Relaxed crystal structures

Y2Zn2Se5 (I4/mmm), relaxed in r2SCAN+rVV10:
{"group": "I4/mmm", "cell": {"a": 4.001, "c": 29.28}, "sites": [["Y", "4e", 0, 0, 0.0879], ["Zn", "4d", 0, 0.5, 0.25], ["Se", "2a", 0, 0, 0], ["Se", "4e", 0, 0, 0.1998], ["Se", "4e", 0, 0, 0.3898]]}

Y2Zn2Se5 (C2/m), relaxed in r2SCAN+rVV10:
{"group": "C2/m", "cell": {"a": 13.445, "b": 4.083, "c": 9.986, "beta": 121.06}, "sites": [["Y", "4i", 0.5895, 0, 0.8902], ["Zn", "4i", 0.1951, 0, 0.5702], ["Se", "2a", 0, 0, 0], ["Se", "4i", 0.1956, 0, 0.8129], ["Se", "4i", 0.3875, 0, 0.5857]]}

Y2Zn2Se5 (Cm), relaxed in r2SCAN+rVV10:
{"group": "Cm", "cell": {"a": 6.991, "b": 12.106, "c": 32.942, "beta": 94}, "sites": [["Se", "2a", 0, 0, 0], ["Se", "4b", -0.0027, 0.3341, 0.0001], ["Zn", "2a", 0.6691, 0, 0.027], ["Zn", "4b", 0.6762, 0.336, 0.027], ["Se", "2a", 0.6996, 0, 0.101], ["Se", "4b", 0.6973, 0.3326, 0.1011], ["Zn", "2a", 0.3724, 0, 0.1243], ["Zn", "4b", 0.3726, 0.3334, 0.125], ["Se", "2a", 0.397, 0, 0.1989], ["Se", "4b", 0.3971, 0.3333, 0.1994], ["Zn", "2a", 0.072, 0, 0.2231], ["Zn", "4b", 0.0714, 0.3335, 0.2231], ["Se", "2a", 0.0961, 0, 0.2976], ["Se", "4b", 0.0962, 0.3335, 0.2976], ["Zn", "2a", 0.7708, 0, 0.3214], ["Zn", "4b", 0.7705, 0.3333, 0.3209], ["Se", "2a", 0.7949, 0, 0.3954], ["Se", "4b", 0.7951, 0.3333, 0.3953], ["Y", "2a", 0.4759, 0, 0.4437], ["Y", "4b", 0.4785, 0.3326, 0.4437], ["Se", "2a", 0.156, 0, 0.4937], ["Se", "4b", 0.1632, 0.3356, 0.4936], ["Y", "2a", 0.8433, 0, 0.5446], ["Se", "2a", 0.5336, 0, 0.5958], ["Se", "4b", 0.5267, 0.3357, 0.5959], ["Y", "2a", 0.2118, 0, 0.6456], ["Y", "4b", 0.2119, 0.3319, 0.6456], ["Se", "2a", 0.8902, 0, 0.6956], ["Se", "4b", 0.8973, 0.3356, 0.6954], ["Y", "2a", 0.5796, 0, 0.7465], ["Se", "2a", 0.2692, 0, 0.7977], ["Se", "4b", 0.262, 0.3356, 0.7978], ["Y", "2a", 0.9474, 0, 0.8475], ["Y", "4b", 0.9473, 0.3318, 0.8475], ["Se", "2a", 0.6254, 0, 0.8974], ["Se", "4b", 0.6327, 0.3358, 0.8973], ["Y", "2a", 0.3159, 0, 0.9483]]}

Y2Zn2Se5 (C2221), relaxed in r2SCAN+rVV10:
{"group": "C222_1", "cell": {"a": 20.029, "b": 7.099, "c": 6.583}, "sites": [["Y", "4a", 0.2058, 0, 0], ["Y", "4a", 0.5973, 0, 0], ["Zn", "8c", 0.0975, 0.1774, 0.6072], ["Se", "4b", 0, 0.6635, 0.25], ["Se", "8c", 0.0999, 0.1543, 0.241], ["Se", "8c", 0.1958, 0.672, 0.2436]]}

Y2Zn2Se5 (C2/m), relaxed in r2SCAN+rVV10:
{"group": "C2/m", "cell": {"a": 25.353, "b": 4.03, "c": 9.541, "beta": 104.54}, "sites": [["Y", "4i", 0.5921, 0, 0.7958], ["Y", "4i", 0.1977, 0, 0.6042], ["Zn", "4i", 0.5476, 0, 0.295], ["Zn", "4i", 0.1465, 0, 0.1144], ["Se", "4i", 0.7781, 0, 0.6737], ["Se", "4i", 0.3826, 0, 0.4783], ["Se", "4i", 0.9897, 0, 0.2864], ["Se", "4i", 0.5901, 0, 0.0944], ["Se", "4i", 0.1737, 0, 0.8795]]}

Y2Zn2Se5 (Pmn21), relaxed in r2SCAN+rVV10:
{"group": "Pmn2_1", "cell": {"a": 4.066, "b": 81.126, "c": 5.642}, "sites": [["Y", "2a", 0, 0.014, 0.5], ["Y", "2a", 0, 0.0636, 0.5001], ["Y", "2a", 0, 0.9085, 0.5001], ["Y", "2a", 0, 0.8589, 0.5006], ["Y", "2a", 0, 0.169, 0.5006], ["Y", "2a", 0, 0.2184, 0.5028], ["Y", "2a", 0, 0.7544, 0.5012], ["Y", "2a", 0, 0.2833, 0.5505], ["Zn", "2a", 0, 0.6812, 0.5321], ["Zn", "2a", 0, 0.3401, 0.5493], ["Zn", "2a", 0, 0.6339, 0.547], ["Zn", "2a", 0, 0.3897, 0.549], ["Zn", "2a", 0, 0.5854, 0.5479], ["Zn", "2a", 0, 0.4388, 0.5485], ["Zn", "2a", 0, 0.5366, 0.5482], ["Zn", "2a", 0, 0.4877, 0.5483], ["Se", "2a", 0, 0.0105, 0], ["Se", "2a", 0, 0.9612, 0], ["Se", "2a", 0, 0.067, 0.0001], ["Se", "2a", 0, 0.912, 0.0002], ["Se", "2a", 0, 0.1163, 0.0004], ["Se", "2a", 0, 0.8554, 0.0006], ["Se", "2a", 0, 0.1655, 0.0006], ["Se", "2a", 0, 0.8061, 0.0012], ["Se", "2a", 0, 0.2202, 0.0023], ["Se", "2a", 0, 0.7562, 0.0016], ["Se", "2a", 0, 0.2688, 0.0028], ["Se", "2a", 0, 0.7034, -0.1689], ["Se", "2a", 0, 0.3153, -0.2003], ["Se", "2a", 0, 0.6581, -0.1953], ["Se", "2a", 0, 0.3651, -0.1986], ["Se", "2a", 0, 0.6097, -0.1967], ["Se", "2a", 0, 0.4143, -0.1977], ["Se", "2a", 0, 0.561, -0.1972], ["Se", "2a", 0, 0.4633, -0.1975], ["Se", "2a", 0, 0.5122, -0.1974]]}

Y2Zn2Se5 (I-4m2), relaxed in r2SCAN+rVV10:
{"group": "I-4m2", "cell": {"a": 4.038, "c": 28.455}, "sites": [["Y", "4e", 0, 0, 0.3111], ["Zn", "4f", 0, 0.5, 0.0489], ["Se", "2a", 0, 0, 0], ["Se", "4e", 0, 0, 0.4031], ["Se", "4e", 0, 0, 0.2043]]}

Y2Zn2Se5 (P-4m2), relaxed in r2SCAN+rVV10:
{"group": "P-4m2", "cell": {"a": 3.972, "c": 13.674}, "sites": [["Y", "2g", 0, 0.5, 0.6389], ["Zn", "2g", 0, 0.5, 0.1036], ["Se", "1a", 0, 0, 0], ["Se", "2f", 0.5, 0.5, 0.2074], ["Se", "2g", 0, 0.5, 0.4196]]}

Y2Zn2Se5 (P42/nmc), relaxed in r2SCAN+rVV10:
{"group": "P4_2/nmc", "origin": 1, "cell": {"a": 3.974, "c": 27.323}, "sites": [["Y", "4d", 0, 0.5, 0.3193], ["Zn", "4d", 0, 0.5, 0.0518], ["Se", "2a", 0, 0, 0], ["Se", "4c", 0, 0, 0.3962], ["Se", "4d", 0, 0.5, 0.2098]]}

Y2Zn2Se5 (P-4m2), relaxed in r2SCAN+rVV10:
{"group": "P-4m2", "cell": {"a": 3.97, "c": 27.365}, "sites": [["Y", "2g", 0, 0.5, 0.0772], ["Y", "2g", 0, 0.5, 0.7841], ["Zn", "2g", 0, 0.5, 0.3446], ["Zn", "2g", 0, 0.5, 0.5518], ["Se", "1a", 0, 0, 0], ["Se", "1c", 0.5, 0.5, 0.5], ["Se", "2e", 0, 0, 0.3965], ["Se", "2f", 0.5, 0.5, 0.2927], ["Se", "2g", 0, 0.5, 0.1867], ["Se", "2g", 0, 0.5, 0.8932]]}
